Relaxed crystal structures

Co3In2Sn (P6/mmm), relaxed in r2SCAN:
{"group": "P6/mmm", "cell": {"a": 5.178, "c": 4.553}, "sites": [["Co", "3f", 0.5, 0, 0], ["Sn", "1a", 0, 0, 0], ["In", "2d", "1/3", "2/3", 0.5]]}

Co3InSnGe (Cmmm), relaxed in r2SCAN:
{"group": "Cmmm", "cell": {"a": 4.827, "b": 9.085, "c": 8.963}, "sites": [["Co", "4k", 0, 0, 0.2557], ["Co", "8m", 0.25, 0.25, 0.2506], ["In", "4i", 0, 0.1579, 0], ["Sn", "4j", 0, 0.1607, 0.5], ["Ge", "4l", 0, 0.5, 0.2457]]}

Co3InSn2 (P6/mmm), relaxed in r2SCAN:
{"group": "P6/mmm", "cell": {"a": 5.235, "c": 8.688}, "sites": [["Co", "6i", 0.5, 0, 0.2446], ["Sn", "2e", 0, 0, 0.2556], ["Sn", "2c", "1/3", "2/3", 0], ["In", "2d", "1/3", "2/3", 0.5]]}

Co3ZnGe2 (P6/mmm), relaxed in r2SCAN:
{"group": "P6/mmm", "cell": {"a": 4.98, "c": 3.819}, "sites": [["Co", "3f", 0.5, 0, 0], ["Zn", "1a", 0, 0, 0], ["Ge", "2d", "1/3", "2/3", 0.5]]}

LiCo3Ge2 (P6/mmm), relaxed in r2SCAN:
{"group": "P6/mmm", "cell": {"a": 5.008, "c": 3.831}, "sites": [["Co", "3f", 0.5, 0, 0], ["Li", "1a", 0, 0, 0], ["Ge", "2d", "1/3", "2/3", 0.5]]}

Co3Ga2Ge (Cmmm), relaxed in r2SCAN:
{"group": "Cmmm", "cell": {"a": 4.71, "b": 8.785, "c": 4.063}, "sites": [["Co", "2a", 0, 0, 0], ["Co", "4e", 0.25, 0.25, 0], ["Ga", "4j", 0, 0.1567, 0.5], ["Ge", "2b", 0.5, 0, 0]]}

Co3Ga2Sn (Cmmm), relaxed in r2SCAN:
{"group": "Cmmm", "cell": {"a": 4.939, "b": 9.115, "c": 3.997}, "sites": [["Co", "2a", 0, 0, 0], ["Co", "4e", 0.25, 0.25, 0], ["Ga", "4j", 0, 0.1567, 0.5], ["Sn", "2b", 0.5, 0, 0]]}

Co3InPbSn (P6/mmm), relaxed in r2SCAN:
{"group": "P6/mmm", "cell": {"a": 5.346, "c": 8.658}, "sites": [["Co", "6i", 0.5, 0, 0.2427], ["In", "2e", 0, 0, 0.2432], ["Sn", "2c", "1/3", "2/3", 0], ["Pb", "2d", "1/3", "2/3", 0.5]]}
